Relaxed structures from a DFT study of InMe3 adsorbed on chlorinated rutile TiO2(110), with 2.6 terminal Cl and 2.6 bridging Cl per nm²

They can include metastable forms and reference structures, such as a clean host or a free molecule. Learned potentials proposed many of the starting structures, and made any amorphous part.

A slab (C3Cl6H21InO75Ti36), relaxed in r2SCAN+rVV10 with the first 54 atoms held:
142
Lattice="10.9719 0 0 3.3121 10.4601 0 0 0 32" pbc="T T F"
H 0.694 0.504 5
H 3.074 2.247 5
H 5.455 3.991 5
H 7.835 5.734 5
H 10.216 7.477 5
H 12.597 9.221 5
H 6.2 1.511 5.433
O 2.484 1.582 5.391
O 4.865 3.325 5.391
H 8.581 3.255 5.433
H 10.962 4.998 5.433
O 7.245 5.068 5.391
H 2.371 6.741 5.433
O 9.626 6.812 5.391
H 4.751 8.485 5.433
O 12.007 8.555 5.391
H 7.132 10.228 5.433
O 3.415 10.299 5.391
O 6.676 0.872 6.001
O 9.057 2.615 6.001
O 11.438 4.358 6.001
O 2.846 6.102 6.001
O 5.227 7.845 6.001
O 7.608 9.588 6.001
Ti 0 0 7.27
Ti 5.486 0 7.27
O 9.032 0.152 7.27
O 4.321 1.591 7.27
Ti 2.381 1.743 7.27
Ti 7.867 1.743 7.27
O 11.413 1.895 7.27
O 6.701 3.335 7.27
Ti 4.761 3.487 7.27
Ti 10.247 3.487 7.27
O 2.821 3.639 7.27
O 9.082 5.078 7.27
Ti 1.656 5.23 7.27
Ti 7.142 5.23 7.27
O 5.202 5.382 7.27
O 11.463 6.821 7.27
Ti 4.037 6.973 7.27
Ti 9.523 6.973 7.27
O 7.583 7.125 7.27
O 2.871 8.565 7.27
Ti 6.417 8.717 7.27
Ti 11.903 8.717 7.27
O 9.963 8.869 7.27
O 5.252 10.308 7.27
O 6.676 0.872 8.538
O 9.057 2.615 8.538
O 11.438 4.358 8.538
O 2.846 6.102 8.538
O 5.227 7.845 8.538
O 7.608 9.588 8.538
O 2.423 1.747 9.296
O 4.768 3.459 9.295
O 7.165 5.217 9.273
O 9.552 6.973 9.289
O 11.901 8.698 9.279
O 3.339 10.456 9.269
Ti 1.271 0.9 10.445
Ti 8.373 6.109 10.405
Ti 13.082 9.547 10.441
O 8.627 0.716 10.527
O 10.997 2.452 10.53
Ti 9.082 2.6 10.545
O 7.136 2.751 10.549
O 2.417 4.202 10.538
Ti 5.895 4.297 10.47
O 9.505 4.492 10.545
O 4.8 5.945 10.525
Ti 2.864 6.082 10.544
O 11.891 6.242 10.536
O 7.187 7.688 10.532
O 3.307 7.989 10.526
Ti 7.621 9.566 10.526
O 5.69 9.73 10.539
Ti 6.68 0.865 10.57
O 4.765 1.009 10.575
Ti 11.453 4.358 10.583
Ti 5.232 7.836 10.645
O 9.562 9.437 10.552
Ti 3.579 2.605 10.733
Ti 10.77 7.856 10.659
O 2.378 1.719 11.839
O 4.796 3.498 11.841
O 7.164 5.224 11.767
O 9.533 6.965 11.849
O 11.943 8.72 11.796
O 3.313 10.456 11.765
O 11.464 4.356 12.496
O 2.852 6.097 12.491
O 5.231 7.839 12.541
O 7.613 9.564 12.514
O 6.717 0.868 12.589
O 9.062 2.583 12.567
Ti 7.159 5.229 13.528
Ti 3.342 10.454 13.527
Ti 7.878 1.771 13.688
O 11.412 1.866 13.813
Ti 10.397 3.575 13.847
O 9.076 5.058 13.792
O 5.25 5.394 13.793
Ti 3.937 6.897 13.788
Ti 9.578 6.952 13.761
O 7.567 7.082 13.819
O 2.902 8.593 13.83
Ti 6.489 8.712 13.82
O 5.223 10.277 13.812
O 9.076 0.165 13.894
O 4.34 1.6 13.875
O 6.742 3.344 13.852
O 2.853 3.599 13.86
Ti 1.699 5.217 13.94
O 11.453 6.837 13.872
O 9.982 8.852 13.874
Ti 8.684 10.394 13.884
Ti 2.378 1.713 14.016
Ti 4.776 3.515 14.024
Ti 11.925 8.77 13.974
O 11.474 4.369 15.025
O 2.861 6.1 15.01
O 7.581 9.56 15.005
Cl 6.653 0.819 15.67
Cl 9.117 2.652 15.655
Cl 5.224 7.826 15.67
C 12.118 8.641 16.091
Cl 2.236 1.607 16.239
Cl 4.87 3.706 16.242
H 12.494 7.616 16.173
Cl 9.252 6.781 16.262
H 11.081 8.827 16.377
H 12.795 9.36 16.549
H 2.159 5.467 17.423
H 11.645 4.525 17.603
C 12.243 5.324 18.038
In 11.074 7.105 18.055
H 9.502 9.23 18.487
H 12.539 5.063 19.053
C 10.182 8.703 19.154
H 10.953 9.387 19.506
H 9.627 8.317 20.009

A slab (C3Cl6H21InO75Ti36), relaxed in r2SCAN+rVV10 with the first 54 atoms held:
142
Lattice="10.9719 0 0 3.3121 10.4601 0 0 0 32" pbc="T T F"
H 0.694 0.504 5
H 3.074 2.247 5
H 5.455 3.991 5
H 7.835 5.734 5
H 10.216 7.477 5
H 12.597 9.221 5
H 6.2 1.511 5.433
O 2.484 1.582 5.391
O 4.865 3.325 5.391
H 8.581 3.255 5.433
H 10.962 4.998 5.433
O 7.245 5.068 5.391
H 2.371 6.741 5.433
O 9.626 6.812 5.391
H 4.751 8.485 5.433
O 12.007 8.555 5.391
H 7.132 10.228 5.433
O 3.415 10.299 5.391
O 6.676 0.872 6.001
O 9.057 2.615 6.001
O 11.438 4.358 6.001
O 2.846 6.102 6.001
O 5.227 7.845 6.001
O 7.608 9.588 6.001
Ti 0 0 7.27
Ti 5.486 0 7.27
O 9.032 0.152 7.27
O 4.321 1.591 7.27
Ti 2.381 1.743 7.27
Ti 7.867 1.743 7.27
O 11.413 1.895 7.27
O 6.701 3.335 7.27
Ti 4.761 3.487 7.27
Ti 10.247 3.487 7.27
O 2.821 3.639 7.27
O 9.082 5.078 7.27
Ti 1.656 5.23 7.27
Ti 7.142 5.23 7.27
O 5.202 5.382 7.27
O 11.463 6.821 7.27
Ti 4.037 6.973 7.27
Ti 9.523 6.973 7.27
O 7.583 7.125 7.27
O 2.871 8.565 7.27
Ti 6.417 8.717 7.27
Ti 11.903 8.717 7.27
O 9.963 8.869 7.27
O 5.252 10.308 7.27
O 6.676 0.872 8.538
O 9.057 2.615 8.538
O 11.438 4.358 8.538
O 2.846 6.102 8.538
O 5.227 7.845 8.538
O 7.608 9.588 8.538
O 2.423 1.747 9.296
O 4.768 3.46 9.295
O 7.164 5.217 9.273
O 9.552 6.973 9.289
O 11.901 8.699 9.279
O 3.339 10.456 9.269
Ti 1.272 0.9 10.445
Ti 8.373 6.11 10.405
Ti 13.081 9.549 10.441
O 8.627 0.716 10.527
O 10.997 2.452 10.53
Ti 9.084 2.602 10.545
O 7.135 2.751 10.549
O 2.418 4.203 10.539
Ti 5.895 4.298 10.47
O 9.505 4.493 10.545
O 4.801 5.945 10.526
Ti 2.865 6.084 10.544
O 11.891 6.242 10.536
O 7.187 7.688 10.533
O 3.307 7.99 10.525
Ti 7.623 9.568 10.527
O 5.69 9.73 10.539
Ti 6.682 0.868 10.569
O 4.765 1.009 10.574
Ti 11.454 4.359 10.584
Ti 5.234 7.837 10.646
O 9.562 9.437 10.552
Ti 3.579 2.605 10.733
Ti 10.769 7.857 10.659
O 2.378 1.719 11.839
O 4.796 3.498 11.841
O 7.164 5.223 11.767
O 9.533 6.965 11.85
O 11.943 8.721 11.796
O 3.313 10.456 11.765
O 11.464 4.357 12.497
O 2.851 6.098 12.492
O 5.231 7.84 12.542
O 7.613 9.565 12.514
O 6.717 0.869 12.589
O 9.062 2.584 12.566
Ti 7.159 5.23 13.529
Ti 3.342 10.454 13.527
Ti 7.878 1.772 13.688
O 11.412 1.867 13.813
Ti 10.396 3.578 13.847
O 9.076 5.058 13.793
O 5.25 5.394 13.792
Ti 3.938 6.898 13.787
Ti 9.576 6.955 13.761
O 7.567 7.083 13.818
O 2.902 8.594 13.831
Ti 6.488 8.714 13.82
O 5.223 10.277 13.812
O 9.076 0.166 13.893
O 4.341 1.601 13.875
O 6.742 3.344 13.852
O 2.853 3.599 13.861
Ti 1.698 5.218 13.942
O 11.453 6.838 13.874
O 9.982 8.853 13.874
Ti 8.684 10.395 13.884
Ti 2.376 1.715 14.016
Ti 4.777 3.515 14.024
Ti 11.926 8.77 13.974
O 11.474 4.37 15.026
O 2.862 6.101 15.011
O 7.582 9.561 15.005
Cl 6.653 0.82 15.67
Cl 9.119 2.651 15.655
Cl 5.224 7.827 15.67
C 12.116 8.644 16.091
Cl 2.236 1.607 16.239
Cl 4.869 3.708 16.242
H 12.491 7.618 16.174
Cl 9.251 6.783 16.263
H 11.078 8.829 16.375
H 12.791 9.363 16.55
H 2.115 5.457 17.381
H 11.606 4.526 17.656
C 12.228 5.332 18.041
In 11.068 7.119 18.06
H 9.492 9.242 18.482
H 12.572 5.096 19.047
C 10.184 8.729 19.148
H 10.957 9.422 19.477
H 9.644 8.355 20.017

A slab (C3Cl6H21InO75Ti36), relaxed in r2SCAN+rVV10 with the first 54 atoms held:
142
Lattice="10.9719 0 0 3.3121 10.4601 0 0 0 32" pbc="T T F"
H 0.694 0.504 5
H 3.074 2.247 5
H 5.455 3.991 5
H 7.835 5.734 5
H 10.216 7.477 5
H 12.597 9.221 5
H 6.2 1.511 5.433
O 2.484 1.582 5.391
O 4.865 3.325 5.391
H 8.581 3.255 5.433
H 10.962 4.998 5.433
O 7.245 5.068 5.391
H 2.371 6.741 5.433
O 9.626 6.812 5.391
H 4.751 8.485 5.433
O 12.007 8.555 5.391
H 7.132 10.228 5.433
O 3.415 10.299 5.391
O 6.676 0.872 6.001
O 9.057 2.615 6.001
O 11.438 4.358 6.001
O 2.846 6.102 6.001
O 5.227 7.845 6.001
O 7.608 9.588 6.001
Ti 0 0 7.27
Ti 5.486 0 7.27
O 9.032 0.152 7.27
O 4.321 1.591 7.27
Ti 2.381 1.743 7.27
Ti 7.867 1.743 7.27
O 11.413 1.895 7.27
O 6.701 3.335 7.27
Ti 4.761 3.487 7.27
Ti 10.247 3.487 7.27
O 2.821 3.639 7.27
O 9.082 5.078 7.27
Ti 1.656 5.23 7.27
Ti 7.142 5.23 7.27
O 5.202 5.382 7.27
O 11.463 6.821 7.27
Ti 4.037 6.973 7.27
Ti 9.523 6.973 7.27
O 7.583 7.125 7.27
O 2.871 8.565 7.27
Ti 6.417 8.717 7.27
Ti 11.903 8.717 7.27
O 9.963 8.869 7.27
O 5.252 10.308 7.27
O 6.676 0.872 8.538
O 9.057 2.615 8.538
O 11.438 4.358 8.538
O 2.846 6.102 8.538
O 5.227 7.845 8.538
O 7.608 9.588 8.538
O 2.419 1.744 9.297
O 4.765 3.455 9.294
O 7.164 5.217 9.274
O 9.553 6.972 9.29
O 11.908 8.699 9.28
O 3.341 10.456 9.267
Ti 5.912 4.308 10.444
Ti 13.104 9.567 10.374
O 8.629 0.709 10.527
Ti 1.293 0.923 10.483
O 11 2.452 10.533
Ti 9.072 2.618 10.548
O 7.139 2.75 10.545
O 2.419 4.203 10.54
O 9.505 4.488 10.543
O 4.801 5.945 10.521
Ti 8.368 6.12 10.472
O 11.897 6.247 10.541
O 7.18 7.686 10.529
O 3.297 7.99 10.534
O 9.567 9.437 10.544
Ti 7.613 9.589 10.529
O 5.688 9.73 10.541
Ti 6.698 0.848 10.574
O 4.767 1.009 10.571
Ti 11.464 4.344 10.592
Ti 2.858 6.093 10.553
Ti 5.237 7.829 10.637
Ti 10.683 7.789 10.633
Ti 3.603 2.619 10.731
O 2.384 1.722 11.84
O 4.802 3.5 11.837
O 7.165 5.212 11.769
O 9.527 6.959 11.817
O 11.925 8.727 11.825
O 14.278 10.452 11.765
O 11.47 4.357 12.499
O 2.863 6.088 12.505
O 5.229 7.827 12.537
O 7.624 9.57 12.501
O 6.723 0.869 12.584
O 9.066 2.584 12.567
Ti 7.161 5.223 13.537
Ti 3.338 10.449 13.529
Ti 7.889 1.758 13.698
Ti 11.9 8.739 13.665
O 11.415 1.86 13.816
Ti 10.398 3.567 13.849
O 9.079 5.064 13.822
O 5.26 5.391 13.799
Ti 3.948 6.904 13.792
O 7.574 7.08 13.807
O 2.892 8.578 13.815
Ti 6.488 8.731 13.793
O 5.226 10.271 13.797
O 9.072 0.139 13.881
O 4.347 1.599 13.875
O 6.749 3.34 13.854
O 2.855 3.598 13.872
O 11.467 6.842 13.854
O 9.999 8.856 13.852
Ti 8.698 10.398 13.893
Ti 2.382 1.717 14.035
Ti 4.781 3.51 14.029
Ti 1.691 5.226 13.958
Ti 9.539 6.947 14.027
O 11.477 4.365 15.023
O 2.869 6.107 15.048
O 7.587 9.554 14.992
Cl 9.126 2.643 15.648
Cl 5.248 7.829 15.639
Cl 6.68 0.788 15.659
H 11.89 8.007 15.757
Cl 2.255 1.564 16.239
Cl 4.871 3.696 16.244
Cl 9.397 6.937 16.241
H 13.264 9.135 16.21
C 12.452 8.5 16.558
H 11.749 9.071 17.162
H 1.637 4.089 17.582
H 11.104 5.026 17.572
In 2.337 6.713 17.563
C 12.107 4.969 17.987
H 4.967 6.272 18.215
H 4.603 7.977 18.548
C 4.22 6.96 18.612
H 12.045 4.856 19.072
H 4.048 6.707 19.66

A slab (C3Cl6H21InO75Ti36), relaxed in r2SCAN+rVV10 with the first 54 atoms held:
142
Lattice="10.9719 0 0 3.3121 10.4601 0 0 0 32" pbc="T T F"
H 0.694 0.504 5
H 3.074 2.247 5
H 5.455 3.991 5
H 7.835 5.734 5
H 10.216 7.477 5
H 12.597 9.221 5
H 6.2 1.511 5.433
O 2.484 1.582 5.391
O 4.865 3.325 5.391
H 8.581 3.255 5.433
H 10.962 4.998 5.433
O 7.245 5.068 5.391
H 2.371 6.741 5.433
O 9.626 6.812 5.391
H 4.751 8.485 5.433
O 12.007 8.555 5.391
H 7.132 10.228 5.433
O 3.415 10.299 5.391
O 6.676 0.872 6.001
O 9.057 2.615 6.001
O 11.438 4.358 6.001
O 2.846 6.102 6.001
O 5.227 7.845 6.001
O 7.608 9.588 6.001
Ti 0 0 7.27
Ti 5.486 0 7.27
O 9.032 0.152 7.27
O 4.321 1.591 7.27
Ti 2.381 1.743 7.27
Ti 7.867 1.743 7.27
O 11.413 1.895 7.27
O 6.701 3.335 7.27
Ti 4.761 3.487 7.27
Ti 10.247 3.487 7.27
O 2.821 3.639 7.27
O 9.082 5.078 7.27
Ti 1.656 5.23 7.27
Ti 7.142 5.23 7.27
O 5.202 5.382 7.27
O 11.463 6.821 7.27
Ti 4.037 6.973 7.27
Ti 9.523 6.973 7.27
O 7.583 7.125 7.27
O 2.871 8.565 7.27
Ti 6.417 8.717 7.27
Ti 11.903 8.717 7.27
O 9.963 8.869 7.27
O 5.252 10.308 7.27
O 6.676 0.872 8.538
O 9.057 2.615 8.538
O 11.438 4.358 8.538
O 2.846 6.102 8.538
O 5.227 7.845 8.538
O 7.608 9.588 8.538
O 0.037 0.005 9.299
O 2.424 1.749 9.336
O 4.759 3.45 9.333
O 7.153 5.209 9.305
O 9.546 6.968 9.317
O 11.905 8.698 9.311
Ti 8.324 6.076 10.444
Ti 13.133 9.6 10.407
O 8.631 0.71 10.54
Ti 1.293 0.927 10.505
Ti 6.681 0.858 10.499
Ti 9.072 2.608 10.488
Ti 5.888 4.29 10.498
Ti 11.463 4.356 10.49
Ti 2.859 6.096 10.511
O 11.888 6.253 10.534
O 7.184 7.681 10.544
Ti 10.714 7.827 10.522
Ti 7.612 9.578 10.504
O 4.763 1.006 10.602
O 11 2.454 10.562
O 7.14 2.75 10.57
O 2.417 4.205 10.555
O 9.504 4.495 10.564
O 4.8 5.946 10.555
Ti 5.236 7.833 10.569
O 3.3 7.998 10.552
O 9.566 9.43 10.558
O 5.685 9.728 10.562
Ti 3.593 2.614 10.734
O 7.17 5.22 11.814
O 14.27 10.446 11.814
O 2.379 1.72 11.892
O 4.802 3.491 11.886
O 9.541 6.965 11.878
O 11.917 8.734 11.852
O 11.476 4.372 12.501
O 2.852 6.11 12.523
O 6.721 0.86 12.612
O 9.063 2.583 12.637
O 5.238 7.838 12.588
O 7.614 9.551 12.554
Ti 7.157 5.217 13.58
Ti 11.906 8.735 13.638
Ti 3.328 10.458 13.579
Ti 7.824 1.708 13.697
Ti 10.402 3.549 13.66
Ti 9.55 6.939 13.713
O 11.389 1.876 13.831
O 9.092 5.045 13.84
O 5.26 5.389 13.821
Ti 3.972 6.918 13.776
Ti 6.459 8.72 13.817
O 4.332 1.593 13.925
O 6.76 3.338 13.911
O 2.853 3.605 13.882
Ti 1.753 5.269 13.945
O 11.481 6.865 13.916
O 7.6 7.07 13.893
O 2.866 8.588 13.884
O 9.987 8.841 13.928
O 5.213 10.281 13.862
Ti 8.668 10.349 13.931
O 9.065 0.151 13.967
Ti 2.397 1.727 14.005
Ti 4.782 3.505 14.034
O 11.468 4.381 15.034
O 2.875 6.093 15.034
O 7.581 9.553 15.052
Cl 6.709 0.834 15.688
Cl 5.226 7.816 15.694
Cl 9.179 2.744 15.907
H 11.641 8.564 16.213
Cl 2.153 1.676 16.259
Cl 4.86 3.707 16.265
Cl 9.433 6.668 16.423
H 13.381 8.956 16.36
In 10.622 4.596 16.909
C 12.466 8.752 16.915
H 12.942 6.669 17.264
H 12.191 9.655 17.462
C 12.655 7.556 17.836
H 11.744 7.342 18.398
H 2.484 7.74 18.554
H 1.559 4.186 18.705
C 11.45 4.097 18.797
H 11.178 3.069 19.022
H 11.071 4.776 19.556

A slab (C3Cl6H21InO75Ti36, net moment 2 μB), relaxed in r2SCAN+rVV10 with the first 54 atoms held:
142
Lattice="10.9719 0 0 3.3121 10.4601 0 0 0 32" pbc="T T F"
H 0.694 0.504 5
H 3.074 2.247 5
H 5.455 3.991 5
H 7.835 5.734 5
H 10.216 7.477 5
H 12.597 9.221 5
H 6.2 1.511 5.433
O 2.484 1.582 5.391
O 4.865 3.325 5.391
H 8.581 3.255 5.433
H 10.962 4.998 5.433
O 7.245 5.068 5.391
H 2.371 6.741 5.433
O 9.626 6.812 5.391
H 4.751 8.485 5.433
O 12.007 8.555 5.391
H 7.132 10.228 5.433
O 3.415 10.299 5.391
O 6.676 0.872 6.001
O 9.057 2.615 6.001
O 11.438 4.358 6.001
O 2.846 6.102 6.001
O 5.227 7.845 6.001
O 7.608 9.588 6.001
Ti 0 0 7.27
Ti 5.486 0 7.27
O 9.032 0.152 7.27
O 4.321 1.591 7.27
Ti 2.381 1.743 7.27
Ti 7.867 1.743 7.27
O 11.413 1.895 7.27
O 6.701 3.335 7.27
Ti 4.761 3.487 7.27
Ti 10.247 3.487 7.27
O 2.821 3.639 7.27
O 9.082 5.078 7.27
Ti 1.656 5.23 7.27
Ti 7.142 5.23 7.27
O 5.202 5.382 7.27
O 11.463 6.821 7.27
Ti 4.037 6.973 7.27
Ti 9.523 6.973 7.27
O 7.583 7.125 7.27
O 2.871 8.565 7.27
Ti 6.417 8.717 7.27
Ti 11.903 8.717 7.27
O 9.963 8.869 7.27
O 5.252 10.308 7.27
O 6.676 0.872 8.538
O 9.057 2.615 8.538
O 11.438 4.358 8.538
O 2.846 6.102 8.538
O 5.227 7.845 8.538
O 7.608 9.588 8.538
O 0.034 0.007 9.296
O 2.422 1.75 9.333
O 4.759 3.453 9.331
O 7.155 5.21 9.302
O 9.543 6.969 9.314
O 11.906 8.703 9.309
Ti 8.326 6.072 10.444
Ti 13.137 9.598 10.409
O 8.635 0.71 10.549
Ti 1.294 0.929 10.506
Ti 6.683 0.858 10.49
Ti 9.069 2.606 10.479
Ti 5.886 4.291 10.5
Ti 11.465 4.354 10.486
Ti 2.862 6.096 10.511
O 11.886 6.258 10.541
Ti 10.717 7.825 10.519
O 3.296 8.002 10.548
Ti 7.619 9.58 10.498
O 4.759 1.009 10.601
O 11.003 2.453 10.561
O 7.137 2.754 10.576
O 2.42 4.204 10.563
O 9.503 4.5 10.562
O 4.802 5.944 10.55
O 7.184 7.677 10.553
Ti 5.242 7.838 10.567
O 9.568 9.425 10.557
O 5.682 9.732 10.565
Ti 3.595 2.612 10.733
O 7.17 5.221 11.815
O 14.271 10.446 11.816
O 2.379 1.721 11.892
O 4.802 3.492 11.886
O 9.543 6.966 11.878
O 11.915 8.736 11.853
O 11.472 4.37 12.502
O 2.856 6.114 12.526
O 6.72 0.86 12.616
O 9.063 2.586 12.639
O 5.233 7.838 12.591
O 7.616 9.554 12.555
Ti 7.158 5.217 13.581
Ti 11.904 8.739 13.637
Ti 3.33 10.458 13.58
Ti 7.825 1.709 13.698
Ti 10.402 3.547 13.661
Ti 9.552 6.94 13.711
O 11.389 1.875 13.834
O 9.092 5.049 13.842
O 5.261 5.389 13.825
Ti 3.973 6.923 13.779
Ti 6.464 8.721 13.813
O 4.332 1.595 13.927
O 6.758 3.341 13.914
O 2.853 3.606 13.88
Ti 1.754 5.271 13.944
O 11.481 6.867 13.914
O 7.601 7.072 13.891
O 2.864 8.589 13.889
O 9.988 8.841 13.931
O 5.214 10.282 13.861
Ti 8.668 10.353 13.932
O 9.065 0.153 13.968
Ti 2.397 1.727 14.005
Ti 4.781 3.51 14.037
O 11.47 4.383 15.034
O 2.873 6.092 15.036
O 7.579 9.553 15.052
Cl 6.71 0.835 15.691
Cl 5.227 7.818 15.694
Cl 9.178 2.748 15.909
H 11.652 8.571 16.223
Cl 2.155 1.676 16.258
Cl 4.856 3.707 16.267
Cl 9.438 6.671 16.424
H 13.392 8.962 16.375
In 10.626 4.598 16.91
C 12.475 8.755 16.928
H 12.949 6.67 17.267
H 12.2 9.655 17.48
C 12.663 7.554 17.843
H 11.752 7.34 18.405
H 2.493 7.734 18.562
H 1.577 4.115 18.668
C 11.467 4.093 18.79
H 11.142 3.088 19.047
H 11.15 4.811 19.542

The free adsorbate (C3H9In), relaxed in r2SCAN+rVV10:
13
C3H9In
In -0.01 -0.005 0.002
C -1.314 0.99 1.422
H -2.08 1.569 0.906
H -0.725 1.685 2.025
H -1.794 0.279 2.094
C 0.69 -2.023 0.381
H 0.718 -2.242 1.448
H 1.68 -2.185 -0.045
H 0.004 -2.732 -0.089
C 0.613 1.027 -1.801
H -0.094 1.806 -2.083
H 1.582 1.5 -1.625
H 0.73 0.331 -2.632
